Relaxed structures from a DFT study of one W atom on free-standing monolayer 1T-PtSe2 with one Se vacancy in the upper face

They can include metastable forms and reference structures, such as a clean host or a free molecule. Learned potentials proposed many of the starting structures, and made any amorphous part.

A slab (Pt16Se31W), relaxed in r2SCAN+rVV10:
48
Lattice="14.737 0 0 -7.3685 12.7626 0 0 0 17" pbc="T T F"
Se -0.009 1.711 6.904
Pt -0.009 4.162 6.898
Se -2.131 5.45 7.062
Se 2.114 5.45 7.062
Se -5.538 11.638 7.228
Se 5.521 11.638 7.228
Se 3.681 2.136 7.3
Se 7.36 2.115 7.339
Se 11.039 2.136 7.3
Se 5.536 5.271 7.328
Se 9.184 5.271 7.328
Se 7.36 8.427 7.262
Se -3.693 8.481 7.296
Se -0.008 8.473 7.303
Se 3.676 8.481 7.296
Se -1.857 11.683 7.294
Se 1.84 11.683 7.294
Pt 1.777 0.974 8.482
Pt 12.943 0.974 8.482
Pt 7.36 10.624 8.514
Pt 5.488 1.038 8.64
Pt 9.232 1.038 8.64
Pt 3.67 4.227 8.642
Pt 11.05 4.227 8.642
Pt -1.866 7.428 8.623
Pt 1.849 7.428 8.623
Pt 5.533 7.437 8.625
Pt 9.187 7.437 8.625
Pt -3.707 10.608 8.595
Pt -0.008 10.621 8.618
Pt 3.69 10.608 8.595
Pt 7.36 4.227 8.678
W -0.008 4.233 9.247
Se 5.558 9.601 9.912
Se 9.162 9.601 9.912
Se -3.784 12.738 9.918
Se -0.009 12.744 9.941
Se 3.767 12.738 9.918
Se 1.889 3.012 10.042
Se 12.831 3.013 10.042
Se 5.497 3.149 10.001
Se 9.223 3.149 10.001
Se 3.686 6.365 9.952
Se 7.36 6.375 9.973
Se 11.033 6.365 9.951
Se -1.85 9.566 9.958
Se 1.833 9.566 9.958
Se -0.009 6.487 10.102

A slab (Pt16Se31W), relaxed in r2SCAN+rVV10:
48
Lattice="14.737 0 0 -7.3685 12.7626 0 0 0 17" pbc="T T F"
Pt 2.493 0.776 6.795
Se -5.566 11.234 7.038
Se 4.128 2.434 7.09
Se -0.114 2.169 7.364
Se -1.849 11.719 7.42
Se 10.956 2.17 7.507
Se -1.871 5.32 7.517
Se 1.809 5.318 7.484
Se 9.177 5.335 7.536
Se -3.689 8.447 7.474
Se -0.011 8.502 7.495
Se 3.685 8.516 7.534
Se 7.321 8.476 7.519
Se 1.839 11.723 7.515
Se 5.508 11.74 7.456
Se 7.388 2.134 7.551
Se 5.485 5.371 7.586
Pt 5.497 1.093 8.746
Pt -3.708 10.614 8.685
Pt 7.391 10.806 8.74
W 1.22 0.639 8.839
Pt 12.929 1.05 8.772
Pt -0.032 4.235 8.794
Pt 3.645 4.231 8.78
Pt -1.858 7.44 8.832
Pt 1.823 7.442 8.829
Pt -0.02 10.645 8.798
Pt 3.688 10.663 8.819
Pt 9.201 1.072 8.876
Pt 11.037 4.249 8.861
Pt 7.344 4.273 8.864
Pt 5.511 7.488 8.907
Pt 9.179 7.484 8.851
Se 3.47 0.016 9.954
Se 1.718 2.913 10.012
Se 12.906 3.144 10.137
Se 5.468 3.172 10.134
Se -1.89 9.621 10.102
Se 1.828 9.588 10.144
Se -5.545 9.67 10.091
Se 5.602 9.728 10.141
Se 11.115 0.015 10.155
Se 9.186 3.206 10.196
Se 3.615 6.331 10.186
Se -0.008 6.367 10.16
Se 7.358 6.407 10.205
Se 11.032 6.399 10.169
Se -0.081 12.749 10.153

A slab (Pt16Se31W, net moment 2 μB), relaxed in r2SCAN+rVV10:
48
Lattice="14.737 0 0 -7.3685 12.7626 0 0 0 17" pbc="T T F"
Se -0.163 2.145 6.765
Se 3.966 2.167 6.76
Se 10.805 2.225 6.809
Se 5.606 5.45 6.912
Se 9.183 5.412 6.912
Se 7.353 2.117 6.986
Se -1.814 5.293 6.974
Se -3.678 8.513 6.962
Se 0.013 8.465 6.996
Se 3.663 8.481 7.028
Se 7.329 8.496 6.967
Se -1.789 11.704 7.008
Se 1.84 11.678 6.995
Se 5.522 11.696 6.966
Se -5.51 11.803 6.998
Se 1.774 5.186 7.057
Pt 3.766 4.244 8.138
Pt 12.815 1.088 8.198
Pt 7.366 4.296 8.247
Pt 10.979 4.283 8.229
Pt 9.191 1.061 8.306
Pt -1.836 7.407 8.312
Pt 1.829 7.372 8.33
Pt 9.187 7.5 8.296
Pt 0.021 10.595 8.328
Pt 3.685 10.628 8.32
Pt -3.664 10.655 8.285
Pt 7.406 10.77 8.29
Pt 5.603 1.032 8.376
Pt -0.09 4.125 8.385
Pt 5.526 7.482 8.353
W 0.593 0.681 8.529
Pt 2.828 1.864 8.894
Se 11.09 0.025 9.588
Se 12.676 3.133 9.591
Se 5.535 3.233 9.615
Se 9.183 3.219 9.578
Se 3.671 6.267 9.611
Se 7.38 6.401 9.622
Se 11.022 6.389 9.614
Se -1.849 9.535 9.617
Se 1.859 9.521 9.646
Se -5.537 9.653 9.619
Se 5.578 9.66 9.649
Se -0.021 6.284 9.652
Se 0.047 12.706 9.695
Se -3.536 12.596 9.815
Se 0.93 2.497 10.24

A slab (Pt16Se31W), relaxed in r2SCAN+rVV10:
48
Lattice="14.737 0 0 -7.3685 12.7626 0 0 0 17" pbc="T T F"
Se -0.097 2.174 6.881
Se 3.761 2.173 6.907
Se -5.536 11.596 6.882
Se 7.309 2.111 7.049
Se 10.943 2.154 6.957
Se -1.886 5.268 6.969
Se 1.813 5.32 7.032
Se 5.481 5.277 7.049
Se 9.15 5.285 7.012
Se 7.334 8.403 6.957
Se -3.751 8.499 6.97
Se -0.015 8.502 6.997
Se 3.655 8.492 7.005
Se -1.856 11.676 7.033
Se 1.811 11.685 7.006
Se 5.505 11.689 6.952
W 1.825 1.057 7.793
Pt 12.881 1.026 8.224
Pt 7.327 10.646 8.224
Pt 9.2 1.045 8.339
Pt 11.023 4.215 8.334
Pt -0.051 4.271 8.338
Pt -1.884 7.423 8.281
Pt 1.815 7.449 8.349
Pt 5.503 7.448 8.339
Pt 9.16 7.442 8.334
Pt -3.696 10.586 8.339
Pt -0.012 10.613 8.35
Pt 3.667 10.627 8.306
Pt 5.495 1.007 8.403
Pt 7.326 4.232 8.377
Pt 3.618 4.258 8.403
Se 12.88 3.11 9.626
Se -0.069 6.398 9.645
Se 11.025 6.367 9.633
Se -1.863 9.507 9.645
Se 5.542 9.618 9.61
Se 9.132 9.603 9.626
Se 3.73 12.756 9.61
Se 5.466 3.158 9.71
Se 9.189 3.168 9.678
Se 3.67 6.408 9.68
Se 7.336 6.377 9.678
Se 1.835 9.57 9.675
Se 0.014 12.74 9.681
Se 1.709 3.61 9.991
Se -3.388 12.441 9.992
Pt 2.218 1.282 10.119

A slab (Pt16Se31W, net moment 2 μB), relaxed in r2SCAN+rVV10:
48
Lattice="14.737 0 0 -7.3685 12.7626 0 0 0 17" pbc="T T F"
Se 3.88 2.251 6.137
Se 10.961 2.284 6.231
Se 0.041 2.232 6.303
Se 7.425 2.197 6.312
Se 1.861 5.372 6.29
Se 5.571 5.381 6.326
Se 7.408 8.415 6.26
Se 0.028 8.567 6.348
Se 3.72 8.562 6.344
Se -1.81 11.754 6.345
Se 1.883 11.757 6.348
Se -1.838 5.417 6.358
Se 9.252 5.402 6.353
Se -3.659 8.581 6.384
Se -5.493 11.742 6.358
Se 5.572 11.761 6.355
Pt 1.974 1.279 7.538
Pt 3.695 4.28 7.543
Pt 5.578 1.139 7.617
Pt 12.88 1.177 7.627
Pt 0.047 4.32 7.597
Pt 9.243 1.134 7.655
Pt 7.387 4.316 7.654
Pt 11.095 4.334 7.679
Pt -1.798 7.504 7.702
Pt 1.875 7.491 7.651
Pt 5.541 7.466 7.673
Pt 9.245 7.503 7.702
Pt 7.415 10.647 7.679
Pt -3.655 10.735 7.702
Pt 0.036 10.696 7.672
Pt 3.722 10.691 7.676
W 0.1 0.149 8.631
Se 5.497 3.251 8.935
Se 7.402 0.067 8.993
Se 11.09 0.082 8.985
Se 3.704 0.171 8.966
Se -1.764 3.264 8.979
Se 9.239 3.261 8.975
Se 3.67 6.349 8.966
Se 0.069 6.39 8.986
Se 7.391 6.429 9.006
Se -3.641 6.451 9.043
Se -5.496 9.636 9.034
Se 1.885 9.624 8.99
Se 5.57 9.601 8.992
Se -1.811 9.651 9.006
Se 0.116 0.234 10.863

A slab (Pt16Se31W), relaxed in r2SCAN+rVV10:
48
Lattice="14.737 0 0 -7.3685 12.7626 0 0 0 17" pbc="T T F"
Pt 12.362 0.89 6.457
Se 5.502 11.276 6.503
Se 10.663 2.508 6.694
Se 7.368 8.282 6.902
Se 3.629 8.499 7.022
Se 1.857 11.796 6.989
Se 7.29 2.186 7.093
Se 5.443 5.296 7.078
Se -1.817 5.399 7.123
Se 1.817 5.362 7.142
Se 9.094 5.447 7.058
Se -3.719 8.595 7.115
Se -0.02 8.586 7.086
Se -1.869 11.784 7.127
Se -5.535 11.879 7.144
Se 3.566 2.129 7.24
Se -0.203 2.113 7.432
Pt 7.313 10.643 8.139
Pt 3.718 10.673 8.242
Pt 9.249 1.175 8.298
Pt 11.004 4.409 8.275
Pt 5.493 7.45 8.341
Pt 7.333 4.312 8.406
Pt -1.853 7.543 8.429
Pt 1.815 7.507 8.419
Pt 9.187 7.51 8.442
Pt -3.716 10.728 8.444
Pt 0.017 10.731 8.384
Pt 5.504 1.125 8.479
Pt 3.606 4.292 8.491
W 13.521 0.163 8.627
Pt -0.092 4.345 8.555
Pt 1.785 1.136 8.67
Se 11.217 0.099 9.595
Se 5.548 9.611 9.575
Se 7.467 0.086 9.713
Se 9.265 3.274 9.662
Se -3.667 6.425 9.748
Se 7.319 6.437 9.73
Se -1.838 9.682 9.743
Se 1.897 9.697 9.669
Se 9.068 9.72 9.661
Se 5.505 3.263 9.784
Se -0.034 6.502 9.787
Se 3.663 6.457 9.75
Se 3.723 0.027 9.873
Se 1.748 3.321 9.909
Se 0.071 0.551 10.543

A slab (Pt16Se31W), relaxed in r2SCAN+rVV10:
48
Lattice="14.737 0 0 -7.3685 12.7626 0 0 0 17" pbc="T T F"
Se 0.085 2.117 6.964
Se 3.745 2.172 7.182
Se 10.954 2.254 7.174
Se -1.922 5.322 7.234
Se -3.719 8.519 7.243
Se -0.045 8.519 7.233
Se 3.625 8.525 7.244
Se 7.309 8.51 7.214
Se -5.528 11.693 7.157
Se -1.857 11.724 7.237
Se 1.814 11.742 7.236
Se 5.467 11.791 7.185
Se 7.344 2.159 7.262
Se 1.741 5.278 7.253
Se 5.476 5.354 7.253
Se 9.145 5.361 7.261
Pt 1.873 1.065 8.42
W 13.013 1.337 8.454
Pt -0.11 4.161 8.529
Pt -3.712 10.652 8.539
Pt 3.663 10.686 8.538
Pt 7.33 10.7 8.466
Pt 5.505 1.079 8.579
Pt 9.205 1.103 8.571
Pt 3.626 4.259 8.561
Pt 7.313 4.288 8.583
Pt 10.975 4.315 8.604
Pt 1.783 7.432 8.558
Pt -1.886 7.451 8.566
Pt 5.476 7.491 8.577
Pt 9.148 7.501 8.573
Pt -0.022 10.656 8.558
Se 11.121 0.051 9.849
Pt 14.663 0.125 9.817
Se 1.766 3.109 9.833
Se -0.06 6.297 9.849
Se 3.619 0.01 9.861
Se 7.357 0.012 9.899
Se 5.47 3.215 9.896
Se 9.149 3.221 9.919
Se 3.629 6.394 9.894
Se 7.313 6.43 9.905
Se 10.99 6.449 9.917
Se -1.869 9.588 9.887
Se 1.822 9.579 9.87
Se 5.522 9.668 9.852
Se 9.145 9.664 9.86
Se 12.776 3.254 10.036

A slab (Pt16Se31W), relaxed in r2SCAN+rVV10:
48
Lattice="14.737 0 0 -7.3685 12.7626 0 0 0 17" pbc="T T F"
Se 3.828 2.186 7.108
Se 10.895 2.189 7.112
Se 7.364 8.311 7.109
Se -5.513 11.663 7.149
Se -0.008 2.118 7.154
Se 7.363 2.094 7.233
Se -1.855 5.295 7.214
Se 1.844 5.294 7.212
Se 5.517 5.295 7.23
Se 9.212 5.296 7.233
Se -3.69 8.473 7.214
Se -0.004 8.482 7.207
Se 3.681 8.475 7.212
Se -1.839 11.678 7.213
Se 1.831 11.678 7.214
Se 5.505 11.668 7.154
Pt 1.87 1.053 8.446
Pt 7.367 10.574 8.446
Pt 5.527 1.04 8.547
Pt 9.198 1.04 8.548
Pt 12.858 1.056 8.46
Pt -0.005 4.231 8.519
Pt 3.684 4.231 8.545
Pt 7.363 4.228 8.541
Pt 11.041 4.233 8.548
Pt -1.846 7.419 8.54
Pt 1.838 7.418 8.539
Pt 5.521 7.413 8.546
Pt 9.206 7.413 8.548
Pt -3.686 10.608 8.52
Pt -0.004 10.609 8.541
Pt 3.678 10.608 8.52
W 7.363 12.736 9.624
Se 1.821 3.129 9.839
Se 12.907 3.137 9.846
Se 5.545 9.578 9.839
Se 9.185 9.578 9.843
Se -3.728 12.739 9.842
Se 3.712 12.736 9.846
Se 5.52 3.164 9.871
Se 9.204 3.165 9.873
Se -0.004 6.346 9.86
Se 3.669 6.361 9.887
Se 7.363 6.356 9.872
Se 11.061 6.363 9.892
Se 1.846 9.549 9.861
Se -1.855 9.55 9.86
Se -0.005 12.721 9.892

A slab (Pt16Se31W, net moment 2 μB), relaxed in r2SCAN+rVV10:
48
Lattice="14.737 0 0 -7.3685 12.7626 0 0 0 17" pbc="T T F"
W 7.361 12.745 6.648
Se 0.008 2.283 7.116
Se -5.376 11.609 7.118
Se 5.377 11.599 7.111
Se 3.821 2.193 7.516
Se 10.837 2.233 7.452
Se 7.363 8.25 7.453
Se 7.361 2.112 7.632
Se 5.521 5.299 7.632
Se 9.198 5.298 7.628
Se 0.004 8.497 7.611
Se -1.824 5.314 7.653
Se 1.816 5.315 7.663
Se -3.667 8.506 7.652
Se 3.667 8.513 7.655
Se -1.846 11.658 7.662
Se 1.849 11.662 7.655
Pt 1.851 1.056 8.545
Pt 12.903 1.071 8.546
Pt 7.39 10.619 8.548
Pt 5.504 1.049 8.949
Pt 9.226 1.055 8.934
Pt 3.672 4.222 8.949
Pt 11.043 4.23 8.926
Pt 5.538 7.443 8.934
Pt 9.197 7.429 8.926
Pt 7.361 4.237 8.957
Pt -0.009 4.277 9.026
Pt -1.835 7.436 8.954
Pt 1.838 7.44 8.961
Pt -3.658 10.597 9.026
Pt 0.005 10.615 8.961
Pt 3.671 10.615 9.017
Se 3.513 0.033 10.136
Se 11.221 0.065 10.114
Se 1.797 3.006 10.137
Se 12.909 3.015 10.123
Se 5.678 9.665 10.115
Se 9.077 9.652 10.123
Se 5.513 3.17 10.283
Se 9.215 3.173 10.269
Se 3.683 6.37 10.283
Se 7.367 6.374 10.269
Se 11.055 6.37 10.278
Se 1.745 9.503 10.346
Se 0.001 12.747 10.283
Se -0.002 6.509 10.352
Se -1.722 9.487 10.352

A slab (Pt16Se31W, net moment 2 μB), relaxed in r2SCAN+rVV10:
48
Lattice="14.737 0 0 -7.3685 12.7626 0 0 0 17" pbc="T T F"
Se 10.841 2.21 6.949
Se 7.328 8.295 6.95
Se 0.016 2.154 6.959
Se -1.874 5.287 6.983
Se -3.732 8.507 6.984
Se 0.026 8.53 7.033
Se -5.499 11.711 6.961
Se 5.543 11.715 6.989
Se 9.145 5.287 7.094
Se 3.699 8.518 7.103
Se 1.852 11.717 7.103
Se 7.293 2.115 7.21
Se 1.901 5.329 7.153
Se 5.473 5.268 7.209
Se -1.808 11.754 7.155
Se 3.625 2.099 7.487
Pt 12.894 1.123 8.264
Pt -1.856 7.443 8.303
Pt 7.415 10.615 8.264
Pt 9.212 1.066 8.447
Pt -0.019 4.296 8.368
Pt 11.023 4.256 8.368
Pt 9.191 7.428 8.368
Pt 1.848 7.48 8.425
Pt 5.524 7.455 8.448
Pt -3.662 10.608 8.369
Pt 0.028 10.632 8.425
Pt 3.724 10.665 8.393
Pt 7.343 4.246 8.503
W 0.493 0.292 8.594
Pt 5.552 1.017 8.638
Pt 3.651 4.309 8.637
Pt 2.341 1.357 9.567
Se 11.151 0.056 9.673
Se 12.875 3.181 9.654
Se -3.666 6.398 9.682
Se -0.057 6.421 9.674
Se -1.841 9.512 9.674
Se 1.886 9.603 9.736
Se 5.618 9.639 9.673
Se 9.187 9.57 9.654
Se 9.233 3.198 9.765
Se 7.38 6.407 9.765
Se 3.671 6.49 9.84
Se 0.083 12.707 9.841
Se 5.544 3.208 9.95
Se 1.663 3.61 10.048
Se -3.414 12.406 10.051

A slab (Pt16Se31W, net moment 2 μB), relaxed in r2SCAN+rVV10:
48
Lattice="14.737 0 0 -7.3685 12.7626 0 0 0 17" pbc="T T F"
Pt 2.409 0.861 6.475
Se -5.504 11.256 6.463
Se 4.054 2.523 6.726
Se 7.361 8.346 6.922
Se -3.649 8.49 7.023
Se -1.872 11.802 7.002
Se 9.268 5.285 7.095
Se -1.914 5.391 7.089
Se 1.822 5.41 7.094
Se 5.622 5.443 7.065
Se -0.004 8.595 7.075
Se 3.707 8.609 7.095
Se 1.848 11.795 7.129
Se 5.511 11.892 7.121
Se 7.385 2.171 7.151
Se 0.14 2.13 7.34
Se 11.161 2.122 7.282
Pt 7.433 10.685 8.112
Pt -3.734 10.671 8.235
Pt 5.446 1.169 8.34
Pt 3.681 4.406 8.31
Pt 7.357 4.308 8.44
Pt -1.834 7.509 8.415
Pt 5.543 7.524 8.42
Pt 9.223 7.451 8.351
Pt 1.841 7.551 8.405
Pt -0.031 10.733 8.388
Pt 3.705 10.734 8.429
Pt 9.211 1.13 8.498
Pt 11.107 4.29 8.509
Pt 0.098 4.351 8.475
W 1.171 0.219 8.554
Pt 12.958 1.136 8.658
Se 3.462 0.081 9.618
Se 9.17 9.617 9.56
Se 5.67 9.745 9.64
Se 7.252 0.076 9.739
Se 5.423 3.268 9.709
Se 3.654 6.444 9.731
Se 7.388 6.447 9.726
Se 0.025 6.465 9.728
Se -1.913 9.697 9.669
Se 1.834 9.686 9.732
Se 9.205 3.262 9.817
Se -3.678 6.455 9.754
Se 11.02 0.027 9.875
Se -1.729 3.341 9.888
Se -0.003 0.637 10.537

A slab (Pt16Se31W, net moment 2 μB), relaxed in r2SCAN+rVV10:
48
Lattice="14.737 0 0 -7.3685 12.7626 0 0 0 17" pbc="T T F"
Se -0.01 2.123 6.497
Se 10.851 2.278 6.564
Se 7.374 8.33 6.61
Se -5.553 11.684 6.601
Se 5.512 11.684 6.573
Se 7.352 2.191 6.726
Se 1.898 5.338 6.669
Se -1.849 5.362 6.715
Se 5.575 5.38 6.738
Se 9.235 5.368 6.733
Se -3.665 8.542 6.747
Se -0.006 8.539 6.702
Se 3.696 8.527 6.701
Se 1.826 11.739 6.687
Se -1.838 11.765 6.725
Se 3.674 2.195 6.82
Pt 12.833 1.133 7.787
Pt 0.139 4.178 7.936
Pt 7.364 10.617 7.925
Pt 9.197 1.109 8.021
Pt 3.706 4.339 8.003
Pt 11.083 4.288 8.041
Pt 1.845 7.466 8.007
Pt -3.709 10.722 8.02
Pt 0 10.671 8.031
Pt 3.688 10.673 7.99
Pt 5.556 1.11 8.075
Pt 7.371 4.305 8.067
Pt -1.818 7.464 8.062
Pt 5.525 7.474 8.065
Pt 9.226 7.475 8.06
W 0.38 0.301 8.26
Pt 2.245 1.944 8.747
Se 11.116 0.076 9.247
Se -1.77 3.146 9.244
Se 0.054 6.284 9.296
Se -5.567 9.641 9.334
Se 1.86 9.608 9.332
Se 5.552 9.642 9.315
Se 7.391 0.021 9.385
Se 3.727 0.08 9.421
Se 9.231 3.227 9.36
Se 5.503 3.254 9.406
Se -3.65 6.413 9.407
Se 3.645 6.402 9.379
Se 7.383 6.431 9.395
Se -1.864 9.635 9.355
Se 0.646 0.948 10.503

A slab (Pt16Se31), relaxed in r2SCAN+rVV10:
47
Lattice="14.737 0 0 -7.3685 12.7626 0 0 0 17" pbc="T T F"
Se 10.992 2.145 7.023
Se -1.884 5.281 6.98
Se 9.156 5.288 7.044
Se -3.739 8.494 6.98
Se 0.001 8.511 7.023
Se 3.693 8.508 7.04
Se 7.351 8.45 7.023
Se 1.844 11.71 7.04
Se 5.564 11.723 7.005
Se 7.289 2.12 7.138
Se -0.07 2.182 7.095
Se 1.856 5.308 7.114
Se 5.479 5.256 7.137
Se -5.515 11.615 7.095
Se -1.846 11.72 7.114
Se 3.416 1.975 7.674
Pt 12.87 1.103 8.268
Pt -1.863 7.435 8.303
Pt 7.389 10.598 8.268
Pt 3.709 10.652 8.337
Pt 9.218 1.058 8.39
Pt 7.347 4.244 8.445
Pt 11.026 4.236 8.354
Pt -0.047 4.294 8.385
Pt 9.18 7.435 8.354
Pt 1.84 7.465 8.377
Pt 5.523 7.457 8.389
Pt -3.675 10.578 8.384
Pt 0.015 10.627 8.377
Pt 5.545 1.012 8.558
Pt 3.647 4.3 8.558
Se 11.045 6.379 9.647
Se 11.119 0.004 9.662
Pt 2.388 1.381 9.71
Se 9.213 3.182 9.736
Se 12.873 3.167 9.679
Se -0.042 6.434 9.681
Se 7.36 6.392 9.736
Se -1.82 9.513 9.681
Se 1.87 9.59 9.688
Se 5.561 9.631 9.661
Se 9.177 9.568 9.679
Se 3.684 6.474 9.752
Se 0.078 12.719 9.752
Se 5.538 3.2 9.861
Se 1.684 3.611 10.02
Se -3.402 12.419 10.02
